Relaxed structures: P-3m1 CaMg2As2(10-11) on Fm-3m RbF(100)

4 cells of CaMg2As2(10-11) on 9 of RbF(100), with [1-210] along [01-3]; the film is strained by +3.6% and −2.6% in the plane and −0.1% along its normal. The learned potential PET-MAD placed the film on the substrate, for up to three pairs of terminations. DFT then relaxed up to 6 Å on each side of the interface, with the rest of the substrate held and the rest of the film rigid, and the same atoms of each slab alone.

The interface (48 As, 24 Ca, 63 F, 48 Mg and 63 Rb atoms), relaxed in r2SCAN+rVV10:
246
Lattice="3.9514 7.9028 0 -15.8057 3.9514 0 0 0 51.2" pbc="T T F"
Rb 0 0.001 6.797
Rb -11.854 3.952 6.797
Rb -7.903 3.952 6.797
Rb -3.951 3.952 6.797
Rb 0 3.952 6.797
Rb -11.854 7.904 6.797
Rb -7.903 7.904 6.797
Rb -3.951 7.904 6.797
Rb 0 7.904 6.797
F -5.927 1.975 6.85
F -1.976 1.975 6.85
F -13.83 5.926 6.85
F -9.879 5.926 6.85
F -5.927 5.927 6.85
F -1.976 5.926 6.85
F 1.975 5.927 6.85
F -9.879 9.878 6.85
F -5.927 9.878 6.85
F 0.001 0.005 9.572
Rb -5.917 1.984 9.602
Rb -1.966 1.984 9.602
F -11.854 3.956 9.572
F -7.902 3.956 9.572
F -3.951 3.956 9.572
F 0.001 3.956 9.572
Rb -13.82 5.936 9.602
Rb -9.869 5.936 9.602
Rb -5.917 5.936 9.602
Rb -1.966 5.936 9.602
Rb 1.985 5.936 9.602
F -11.854 7.907 9.572
F -7.902 7.907 9.572
F -3.951 7.907 9.572
F 0.001 7.907 9.572
Rb -9.869 9.887 9.602
Rb -5.917 9.887 9.602
Rb 0 0 12.397
F -5.927 1.976 12.397
F -1.976 1.976 12.397
Rb -11.854 3.951 12.397
Rb -7.903 3.951 12.397
Rb -3.951 3.951 12.397
Rb 0 3.951 12.397
F -13.83 5.927 12.397
F -9.879 5.927 12.397
F -5.927 5.927 12.397
F -1.976 5.927 12.397
F 1.976 5.927 12.397
Rb -11.854 7.903 12.397
Rb -7.903 7.903 12.397
Rb -3.951 7.903 12.397
Rb 0 7.903 12.397
F -9.879 9.879 12.397
F -5.927 9.879 12.397
F 0 0 15.191
Rb -5.927 1.976 15.191
Rb -1.976 1.976 15.191
F -11.854 3.951 15.191
F -7.903 3.951 15.191
F -3.951 3.951 15.191
F 0 3.951 15.191
Rb -13.83 5.927 15.191
Rb -9.879 5.927 15.191
Rb -5.927 5.927 15.191
Rb -1.976 5.927 15.191
Rb 1.976 5.927 15.191
F -11.854 7.903 15.191
F -7.903 7.903 15.191
F -3.951 7.903 15.191
F 0 7.903 15.191
Rb -9.879 9.879 15.191
Rb -5.927 9.879 15.191
Rb 0 0 17.985
F -5.927 1.976 17.985
F -1.976 1.976 17.985
Rb -11.854 3.951 17.985
Rb -7.903 3.951 17.985
Rb -3.951 3.951 17.985
Rb 0 3.951 17.985
F -13.83 5.927 17.985
F -9.879 5.927 17.985
F -5.927 5.927 17.985
F -1.976 5.927 17.985
F 1.976 5.927 17.985
Rb -11.854 7.903 17.985
Rb -7.903 7.903 17.985
Rb -3.951 7.903 17.985
Rb 0 7.903 17.985
F -9.879 9.879 17.985
F -5.927 9.879 17.985
Rb -2.051 5.908 20.65
Rb -5.978 1.948 20.684
F 0.063 4.049 20.738
Rb -5.915 5.841 20.748
F -7.933 7.83 20.738
F -0.017 0.069 20.838
F -7.967 3.836 20.804
F -3.972 3.794 20.843
F -11.789 3.939 20.771
Rb -9.906 5.885 20.789
Rb -13.771 5.962 20.782
Rb 2.047 6.004 20.774
F -3.991 7.945 20.838
F -11.812 7.961 20.818
F 0.029 7.975 20.774
Rb -9.89 9.934 20.797
Rb -1.867 2.044 20.886
Rb -6.003 9.803 20.861
F -2.087 5.859 23.18
F -6.026 5.488 23.325
F -13.554 6.253 23.382
F -9.964 10.036 23.446
Rb 0.347 4.378 23.507
Rb -8.152 7.481 23.461
Rb -0.508 7.976 23.485
Rb -11.922 3.991 23.666
Rb -7.642 3.382 23.778
Rb -3.781 3.911 23.783
Rb -4.276 7.45 23.937
Rb -15.602 4.294 24.008
Rb -11.882 8.331 24.11
F -1.366 2.583 24.195
F -9.457 5.255 24.233
F -6.441 9.361 24.248
F 1.646 6.668 24.282
F -2.396 9.19 24.745
Mg -1.221 2.916 26.134
Mg -6.91 9.168 26.138
Mg -9.168 5.206 26.169
Mg 1.043 6.866 26.157
As -1.268 5.578 26.68
As -3.281 1.567 26.821
As -9.193 7.782 26.794
As -11.19 3.764 26.957
Ca -2.185 8.882 26.965
As -6.966 4.017 27.241
As -14.848 5.789 27.28
Ca -4.135 4.873 27.393
Ca -12.051 6.699 27.421
As -4.947 7.887 27.37
As -12.786 9.703 27.414
Ca -10.008 10.684 27.362
Mg -1.144 0.474 28.143
Mg -9.005 2.592 28.143
Mg 0.794 4.404 28.071
Mg -7.09 6.55 28.067
Mg -3.603 1.928 29.424
Mg -1.577 5.958 29.362
Mg -11.493 3.935 29.544
Mg -9.514 7.908 29.459
As -3.717 4.557 30.191
As -11.645 6.534 30.232
As -1.781 8.518 30.159
As -9.681 10.483 30.228
Ca -6.586 3.703 30.412
Ca -14.522 5.659 30.446
Ca -4.609 7.661 30.423
Ca -12.539 9.596 30.465
As -1.517 0.798 30.745
As 0.449 4.749 30.705
As -7.449 6.742 30.719
As -9.403 2.787 30.759
Mg -1.662 3.387 31.454
Mg -9.564 5.362 31.454
Mg 0.314 7.338 31.454
Mg -7.589 9.314 31.454
Mg -4.122 4.835 32.785
Mg -12.025 6.81 32.785
Mg -2.147 8.786 32.785
Mg -10.05 10.762 32.785
As -6.243 3.467 33.502
As -14.146 5.443 33.502
As -4.268 7.419 33.502
As -12.17 9.395 33.502
Ca -1.176 0.588 33.776
Ca -9.079 2.563 33.776
Ca 0.8 4.539 33.776
Ca -7.103 6.515 33.776
As -2.037 3.639 34.053
As -9.94 5.614 34.053
As -0.062 7.59 34.053
As -7.965 9.566 34.053
Mg -4.161 2.275 34.77
Mg -12.064 4.25 34.77
Mg -2.185 6.226 34.77
Mg -10.088 8.202 34.77
Mg -6.622 3.723 36.101
Mg -14.525 5.698 36.101
Mg -4.646 7.674 36.101
Mg -12.549 9.65 36.101
As -0.84 0.38 36.818
As -8.742 2.355 36.818
As 1.136 4.331 36.818
As -6.767 6.307 36.818
Ca -1.7 3.427 37.092
Ca -9.602 5.403 37.092
Ca 0.276 7.378 37.092
Ca -7.627 9.354 37.092
As -4.537 2.527 37.37
As -12.439 4.502 37.37
As -2.561 6.478 37.37
As -10.464 8.454 37.37
Mg -4.684 5.114 38.086
Mg -12.587 7.09 38.086
Mg -2.709 9.065 38.086
Mg -10.612 11.041 38.086
Mg -1.218 0.635 39.418
Mg -9.121 2.611 39.418
Mg 0.758 4.586 39.418
Mg -7.145 6.562 39.418
As -1.37 3.216 40.089
As -9.273 5.192 40.089
As 0.605 7.167 40.089
As -7.298 9.143 40.089
Ca -4.196 2.313 40.403
Ca -12.099 4.289 40.403
Ca -2.221 6.265 40.403
Ca -10.123 8.24 40.403
As -5.066 5.397 40.696
As -12.969 7.373 40.696
As -3.091 9.348 40.696
As -10.993 11.324 40.696
Mg 0.694 2.069 41.414
Mg -7.209 4.044 41.414
Mg 2.67 6.02 41.414
Mg -5.233 7.996 41.414
Mg -1.802 3.513 42.667
Mg -9.705 5.489 42.667
Mg 0.174 7.464 42.667
Mg -7.729 9.44 42.667
As -3.883 2.122 43.463
As -11.786 4.098 43.463
As -1.907 6.074 43.463
As -9.81 8.05 43.463
Ca -4.684 5.154 43.656
Ca -12.587 7.13 43.656
Ca -2.708 9.105 43.656
Ca -10.611 11.081 43.656
As 0.363 2.336 44.036
As -7.54 4.311 44.036
As 2.339 6.287 44.036
As -5.564 8.263 44.036
Mg -1.778 0.97 44.438
Mg -9.681 2.946 44.438
Mg 0.198 4.922 44.438
Mg -7.705 6.897 44.438

The strained slab of P-3m1 CaMg2As2(10-11) alone (48 As, 24 Ca and 48 Mg atoms), relaxed in r2SCAN+rVV10:
120
Lattice="3.9514 7.9028 0 -15.8057 3.9514 0 0 0 32" pbc="T T F"
Mg -1.133 3.056 6.99
Mg -9.036 5.033 6.99
Mg 0.842 7.008 6.99
Mg -7.06 8.984 6.989
As -3.274 1.691 7.381
As -11.177 3.668 7.382
As -1.299 5.643 7.381
As -9.201 7.619 7.382
Ca -4.147 4.813 7.796
Ca -12.051 6.785 7.796
Ca -2.172 8.765 7.796
Ca -10.075 10.736 7.796
As -6.926 3.878 7.949
As -14.83 5.853 7.949
As -4.951 7.829 7.949
As -12.854 9.804 7.949
Mg -1.116 0.514 8.743
Mg -9.019 2.491 8.743
Mg 0.86 4.465 8.743
Mg -7.043 6.442 8.743
Mg -3.599 1.966 10.014
Mg -11.503 3.942 10.015
Mg -1.624 5.917 10.014
Mg -9.527 7.893 10.015
As -3.76 4.56 10.741
As -11.663 6.535 10.741
As -1.785 8.512 10.741
As -9.688 10.487 10.741
Ca -6.608 3.687 11.022
Ca -14.512 5.663 11.021
Ca -4.633 7.639 11.022
Ca -12.536 9.614 11.021
As -1.535 0.811 11.329
As -9.438 2.787 11.329
As 0.441 4.763 11.329
As -7.462 6.738 11.329
Mg -1.683 3.393 12.017
Mg -9.586 5.368 12.017
Mg 0.292 7.344 12.017
Mg -7.611 9.32 12.017
Mg -4.144 4.841 13.348
Mg -12.047 6.816 13.348
Mg -2.169 8.792 13.348
Mg -10.071 10.768 13.348
As -6.265 3.473 14.065
As -14.168 5.449 14.065
As -4.289 7.425 14.065
As -12.192 9.4 14.065
Ca -1.198 0.593 14.339
Ca -9.101 2.569 14.339
Ca 0.778 4.545 14.339
Ca -7.125 6.521 14.339
As -2.059 3.645 14.617
As -9.962 5.62 14.617
As -0.084 7.596 14.617
As -7.986 9.572 14.617
Mg -4.183 2.28 15.333
Mg -12.085 4.256 15.333
Mg -2.207 6.232 15.333
Mg -10.11 8.208 15.333
Mg -6.644 3.728 16.665
Mg -14.546 5.704 16.665
Mg -4.668 7.68 16.665
Mg -12.571 9.656 16.665
As -0.861 0.386 17.381
As -8.764 2.361 17.381
As 1.114 4.337 17.381
As -6.789 6.313 17.381
Ca -1.722 3.433 17.655
Ca -9.624 5.409 17.655
Ca 0.254 7.384 17.655
Ca -7.649 9.36 17.655
As -4.558 2.533 17.933
As -12.461 4.508 17.933
As -2.583 6.484 17.933
As -10.486 8.46 17.933
Mg -4.706 5.12 18.649
Mg -12.609 7.096 18.649
Mg -2.731 9.071 18.649
Mg -10.633 11.047 18.649
Mg -1.24 0.641 19.981
Mg -9.143 2.616 19.981
Mg 0.736 4.592 19.981
Mg -7.167 6.568 19.981
As -1.392 3.222 20.652
As -9.295 5.198 20.652
As 0.584 7.173 20.652
As -7.319 9.149 20.652
Ca -4.218 2.319 20.966
Ca -12.121 4.295 20.966
Ca -2.243 6.271 20.966
Ca -10.145 8.246 20.966
As -5.088 5.403 21.26
As -12.991 7.378 21.26
As -3.112 9.354 21.26
As -11.015 11.33 21.26
Mg 0.672 2.075 21.977
Mg -7.231 4.05 21.977
Mg 2.648 6.026 21.977
Mg -5.255 8.002 21.977
Mg -1.823 3.519 23.23
Mg -9.726 5.495 23.23
Mg 0.152 7.47 23.23
Mg -7.751 9.446 23.23
As -3.905 2.128 24.026
As -11.807 4.104 24.026
As -1.929 6.08 24.026
As -9.832 8.055 24.026
Ca -4.706 5.16 24.219
Ca -12.608 7.136 24.219
Ca -2.73 9.111 24.219
Ca -10.633 11.087 24.219
As 0.341 2.342 24.6
As -7.561 4.317 24.6
As 2.317 6.293 24.6
As -5.586 8.269 24.6
Mg -1.8 0.976 25.001
Mg -9.702 2.952 25.001
Mg 0.176 4.928 25.001
Mg -7.727 6.903 25.001
